Relaxed structures: GaAs/In0.125Ga0.875As0.25P0.75 on GaAs(001)

Each layer is strained to the substrate's lattice, and an alloy is one quasirandom cell.

A superlattice of the two layers (As31Ga44In4P17), relaxed in r2SCAN:
96
Lattice="7.9917 0 0 0 7.9917 0 0 0 33.2862" pbc="T T T"
Ga 4.02 4.02 0.732
Ga 7.972 7.924 0.731
Ga 4.023 7.97 0.742
Ga 7.976 4.062 0.752
As 2.006 4.007 2.125
As 1.999 7.981 2.118
As 5.993 4.03 2.169
As 5.999 7.958 2.167
Ga 1.995 1.997 3.523
Ga 5.999 1.998 3.532
Ga 2.006 5.996 3.544
Ga 5.988 5.994 3.596
As 0.003 1.998 4.944
As 3.994 1.996 4.939
As 0.013 5.995 4.963
As 3.985 5.996 4.977
Ga 0.004 0.004 6.361
Ga 3.993 0.008 6.367
Ga 0.004 3.993 6.358
Ga 3.993 3.988 6.363
As 1.996 0.004 7.774
As 5.997 0.002 7.769
As 1.995 3.992 7.77
As 5.998 3.994 7.765
Ga 1.994 2 9.177
Ga 5.998 2 9.177
Ga 1.994 5.992 9.176
Ga 5.998 5.992 9.176
As 0.003 1.996 10.587
As 3.993 2.004 10.57
As 0.001 5.995 10.594
As 3.995 5.987 10.576
Ga 0.004 0.005 12.004
Ga 3.992 0.003 11.961
Ga 0.004 3.99 11.996
Ga 3.992 3.991 11.989
As 2.021 0.005 13.395
As 5.971 0.013 13.373
As 2 3.989 13.41
As 5.991 3.981 13.39
Ga 2.02 1.991 14.825
Ga 5.971 1.99 14.812
Ga 2.014 5.999 14.802
Ga 5.978 6 14.753
As 7.966 6.062 16.134
As 7.986 1.924 16.182
As 4.024 5.978 16.204
As 4.001 2.018 16.276
Ga 4.015 7.959 17.619
Ga 7.961 7.967 17.624
Ga 4.023 4.036 17.697
In 7.957 4.015 17.703
P 2.096 4.11 19.039
As 1.997 7.88 18.977
As 5.981 7.98 19.079
P 5.889 4.006 19.161
In 2.053 2.029 20.423
Ga 5.927 2.027 20.47
Ga 2.016 5.954 20.479
Ga 5.971 5.964 20.508
P 0.009 5.969 21.806
P 3.982 5.986 21.834
P 4.071 2.006 21.908
As 7.912 2.016 21.874
Ga 3.966 7.976 23.14
Ga 4.005 4.012 23.196
Ga 7.984 4.051 23.223
Ga 0.035 7.932 23.166
P 2.004 4.002 24.513
P 5.989 4.015 24.529
P 2.018 7.986 24.491
As 5.977 7.972 24.509
Ga 2.011 1.994 25.822
Ga 2.02 5.999 25.825
Ga 5.98 2.035 25.853
Ga 5.975 5.956 25.863
P 0.006 1.934 27.117
P 7.989 6.058 27.095
P 3.989 2.025 27.192
P 4.002 5.974 27.17
Ga 3.998 4.024 28.549
Ga 4.008 7.975 28.45
Ga 7.97 7.978 28.452
In 7.983 4.009 28.568
As 1.998 7.895 29.818
P 2.103 4.098 29.931
As 5.982 7.988 29.898
P 5.885 4.002 29.989
In 2.059 2.01 31.306
Ga 5.926 2.026 31.299
Ga 2.022 5.978 31.328
Ga 5.968 5.968 31.321
P 7.988 5.981 32.63
As 7.894 2.008 32.722
P 4 6.004 32.675
P 4.095 1.992 32.77
